Relaxed structures: Rh(001) on BeO(10−10) (wurtzite structure)

The metal film is strained to fit the substrate, and the learned potential PET-MAD placed it. DFT then relaxed the substrate's upper half and the film's two nearest planes, with the rest of the film rigid.

The substrate's slab alone (48 Be and 48 O atoms), relaxed in r2SCAN+rVV10:
96
Lattice="8.06 0 0 0 8.7249 0 0 0 26.6321" pbc="T T F"
O 2.686 2.053 5.5
O 5.372 2.053 5.5
O 8.059 2.053 5.5
O 2.686 6.415 5.5
O 5.372 6.415 5.5
O 8.059 6.415 5.5
Be 0 3.52 5.75
Be 2.686 3.52 5.75
Be 5.373 3.52 5.75
Be 0 7.883 5.75
Be 2.686 7.883 5.75
Be 5.373 7.883 5.75
Be 1.343 1.495 6.079
Be 4.029 1.495 6.079
Be 6.716 1.495 6.079
Be 1.343 5.857 6.079
Be 4.029 5.857 6.079
Be 6.716 5.857 6.079
O 1.342 4.211 6.15
O 4.029 4.211 6.15
O 6.716 4.211 6.15
O 1.342 8.573 6.15
O 4.029 8.573 6.15
O 6.716 8.573 6.15
Be 1.343 0.046 7.84
Be 4.03 0.046 7.84
Be 6.716 0.046 7.84
O 1.343 1.653 7.819
O 4.03 1.653 7.819
O 6.717 1.653 7.819
Be 1.343 4.408 7.84
Be 4.03 4.408 7.84
Be 6.716 4.408 7.84
O 1.343 6.016 7.819
O 4.03 6.016 7.819
O 6.717 6.016 7.819
Be 0 2.186 8.544
Be 2.687 2.186 8.544
Be 5.373 2.186 8.544
O 0 3.834 8.544
O 2.687 3.834 8.544
O 5.373 3.834 8.544
Be 0 6.549 8.544
Be 2.687 6.549 8.544
Be 5.373 6.549 8.544
O 0 8.196 8.544
O 2.687 8.196 8.544
O 5.373 8.196 8.544
Be 2.684 0.004 10.136
Be 5.371 0.004 10.136
Be 8.057 0.004 10.136
O 2.684 1.651 10.136
O 5.371 1.651 10.136
O 8.057 1.651 10.136
Be 2.684 4.367 10.136
Be 5.371 4.367 10.136
Be 8.057 4.367 10.136
O 2.684 6.013 10.136
O 5.371 6.013 10.136
O 8.057 6.013 10.136
Be 1.341 2.225 10.828
Be 4.027 2.225 10.828
Be 6.714 2.225 10.828
O 1.341 3.831 10.846
O 4.027 3.831 10.846
O 6.714 3.831 10.846
Be 1.341 6.587 10.828
Be 4.027 6.587 10.828
Be 6.714 6.587 10.828
O 1.341 8.193 10.846
O 4.027 8.193 10.846
O 6.714 8.193 10.846
O 1.34 2.026 12.523
O 4.026 2.026 12.523
O 6.713 2.026 12.523
O 1.34 6.389 12.523
O 4.026 6.389 12.523
O 6.713 6.389 12.523
Be 1.34 3.671 12.6
Be 4.026 3.671 12.6
Be 6.713 3.671 12.6
Be 1.34 8.033 12.6
Be 4.026 8.033 12.6
Be 6.713 8.033 12.6
Be 2.683 1.335 12.916
Be 5.37 1.335 12.916
Be 8.056 1.335 12.916
Be 2.683 5.698 12.916
Be 5.37 5.698 12.916
Be 8.056 5.698 12.916
O 2.683 4.232 13.167
O 5.37 4.232 13.167
O 8.056 4.232 13.167
O 2.683 8.594 13.167
O 5.37 8.594 13.167
O 8.056 8.594 13.167

The strained film alone (40 Rh atoms), relaxed in r2SCAN+rVV10:
40
Lattice="8.06 0 0 0 8.7249 0 0 0 26.6321" pbc="T T F"
Rh 4.838 0.201 15.372
Rh 7.256 1.073 15.372
Rh 1.614 1.946 15.372
Rh 4.032 2.818 15.372
Rh 6.45 3.691 15.372
Rh 0.808 4.563 15.372
Rh 3.226 5.436 15.372
Rh 5.644 6.308 15.372
Rh 0.002 7.181 15.372
Rh 2.42 8.053 15.372
Rh 0.804 0.198 17.233
Rh 3.222 1.071 17.233
Rh 5.64 1.943 17.233
Rh 8.058 2.816 17.233
Rh 2.416 3.688 17.233
Rh 4.834 4.561 17.233
Rh 7.252 5.433 17.233
Rh 1.61 6.306 17.233
Rh 4.028 7.178 17.233
Rh 6.446 8.051 17.233
Rh 4.834 0.198 19.145
Rh 7.252 1.07 19.145
Rh 1.61 1.943 19.145
Rh 4.028 2.815 19.145
Rh 6.446 3.688 19.145
Rh 0.804 4.56 19.145
Rh 3.222 5.433 19.145
Rh 5.64 6.305 19.145
Rh 8.058 7.178 19.145
Rh 2.416 8.05 19.145
Rh 0.804 0.198 21.039
Rh 3.222 1.07 21.039
Rh 5.64 1.943 21.039
Rh 8.058 2.815 21.039
Rh 2.416 3.688 21.039
Rh 4.834 4.56 21.039
Rh 7.252 5.433 21.039
Rh 1.61 6.305 21.039
Rh 4.028 7.178 21.039
Rh 6.446 8.05 21.039
